Relaxed structures: In0.625Ga0.375As0.0625P0.9375/In0.4375Al0.375Ga0.1875As on In0.375Al0.625As(001)

Each layer is strained to the substrate's lattice, and an alloy is one quasirandom cell.

Bulk In0.625Ga0.375As0.0625P0.9375, strained in its (001) plane (1 As, 6 Ga, 10 In and 15 P atoms), relaxed in r2SCAN+rVV10:
32
Lattice="8.235 0 0 0 8.235 0 0 0 11.2657" pbc="T T T"
In 0.009 8.202 0.617
Ga 4.117 8.204 0.621
Ga 4.152 4.154 0.654
In 8.202 4.156 0.652
P 2.163 0.002 1.969
P 2.161 4.116 1.966
P 6.077 4.224 2.08
As 6.083 8.131 2.087
In 2.098 2.061 3.464
In 6.144 2.103 3.509
Ga 6.136 6.131 3.497
In 2.092 6.173 3.456
P 8.128 6.165 4.818
P 0.013 2.063 4.94
P 4.218 6.166 4.878
P 4.108 2.062 4.999
In 4.147 4.154 6.41
In 8.199 4.154 6.397
In 4.153 8.193 6.399
In 8.193 8.193 6.385
P 2.065 4.231 7.835
P 2.065 8.122 7.833
P 6.162 0 7.946
P 6.162 4.117 7.947
In 2.094 2.064 9.194
Ga 6.141 2.059 9.223
Ga 2.09 6.171 9.187
Ga 6.148 6.177 9.208
P 0.008 6.17 10.388
P 8.132 2.069 10.492
P 4.114 6.173 10.547
P 4.22 2.067 10.651

Bulk In0.4375Al0.375Ga0.1875As, strained in its (001) plane (6 Al, 16 As, 3 Ga and 7 In atoms), relaxed in r2SCAN+rVV10:
32
Lattice="8.235 0 0 0 8.235 0 0 0 11.7227" pbc="T T T"
Al 4.136 4.162 0.758
Al 8.214 4.169 0.752
Al 4.137 8.184 0.763
In 8.21 8.177 0.759
As 2.058 4.226 2.081
As 6.174 4.135 2.174
As 2.163 8.131 2.193
As 6.063 8.23 2.286
In 2.092 2.095 3.615
Al 6.141 2.096 3.622
Ga 2.097 6.142 3.599
Al 6.149 6.15 3.605
As 0.007 6.174 4.901
As 8.137 2.057 5.04
As 4.122 6.067 5.016
As 4.216 2.167 5.155
Al 4.129 4.17 6.568
In 8.223 4.17 6.567
In 4.13 8.183 6.567
In 8.224 8.179 6.567
As 2.164 4.212 8.037
As 6.067 4.226 8.056
As 2.06 8.14 8.15
As 6.177 8.134 8.171
In 2.094 2.092 9.578
In 6.138 2.096 9.58
Ga 2.094 6.14 9.569
Ga 6.144 6.143 9.571
As 8.224 6.065 10.911
As 4.133 6.171 11.021
As 0 2.163 11.109
As 4.114 2.055 11.222

A superlattice of the two layers (11 Al, 26 As, 13 Ga, 24 In and 22 P atoms), relaxed in r2SCAN:
96
Lattice="8.235 0 0 0 8.235 0 0 0 34.4891" pbc="T T T"
In 8.201 4.157 0.606
In 0.012 8.206 0.559
Ga 4.109 8.21 0.589
Ga 4.148 4.155 0.654
P 2.154 0.006 1.942
P 2.147 4.118 1.952
P 6.086 4.225 2.065
As 6.09 8.131 2.052
In 2.085 6.178 3.443
In 2.092 2.062 3.453
In 6.149 2.098 3.493
Ga 6.138 6.133 3.486
P 8.127 6.169 4.817
P 0.011 2.064 4.938
P 4.216 6.169 4.869
P 4.109 2.063 4.989
In 4.147 4.155 6.411
In 8.197 4.155 6.4
In 4.154 8.196 6.401
In 8.191 8.197 6.388
P 2.064 4.23 7.846
P 2.063 8.124 7.84
P 6.164 0.002 7.956
P 6.163 4.118 7.961
In 2.089 2.063 9.211
Ga 6.145 2.057 9.248
Ga 2.086 6.175 9.2
Ga 6.154 6.18 9.228
P 0.01 6.174 10.425
P 8.134 2.067 10.532
P 4.113 6.179 10.563
P 4.217 2.061 10.671
Ga 4.149 4.157 11.927
In 0.011 8.202 11.937
Ga 4.116 8.202 11.923
In 8.203 4.158 11.961
P 2.179 4.119 13.259
P 2.17 8.233 13.296
P 6.054 4.228 13.368
As 6.078 8.127 13.409
In 2.128 2.076 14.775
In 6.119 2.116 14.81
Ga 6.116 6.113 14.816
In 2.121 6.157 14.779
P 8.132 6.071 16.108
P 0.013 2.156 16.209
P 4.225 6.163 16.275
P 4.113 2.059 16.379
Al 8.204 4.141 17.518
Al 4.149 4.137 17.582
Al 4.16 8.204 17.576
In 8.19 8.202 17.557
As 2.047 4.218 18.864
As 6.189 4.105 18.985
As 2.161 8.132 18.974
As 6.068 0.011 19.112
In 2.089 2.092 20.41
Ga 2.09 6.138 20.387
Al 6.155 6.14 20.4
Al 6.149 2.094 20.455
As 0.007 6.169 21.707
As 4.12 6.063 21.812
As 8.148 2.053 21.861
As 4.207 2.164 21.967
Al 4.125 4.171 23.379
In 8.225 4.169 23.384
In 4.128 8.177 23.379
In 8.227 8.171 23.382
As 2.164 4.213 24.857
As 6.067 4.226 24.87
As 2.059 8.138 24.973
As 6.177 8.133 24.988
In 2.088 2.094 26.405
In 6.142 2.097 26.403
Ga 2.089 6.139 26.395
Ga 6.146 6.142 26.394
As 8.222 6.059 27.748
As 4.131 6.17 27.842
As 4.115 2.056 28.044
As 8.232 2.171 27.952
Al 4.133 4.164 29.305
Al 8.212 4.173 29.335
Al 4.13 8.181 29.309
In 8.211 8.176 29.318
As 6.148 4.145 30.748
As 2.077 4.232 30.652
As 2.168 8.13 30.753
As 6.053 8.223 30.831
In 2.122 2.095 32.18
Al 6.118 2.083 32.166
Ga 2.123 6.147 32.181
Al 6.128 6.165 32.186
As 0.009 6.167 33.44
As 8.128 2.077 33.535
As 4.122 6.155 33.661
As 4.23 2.089 33.756
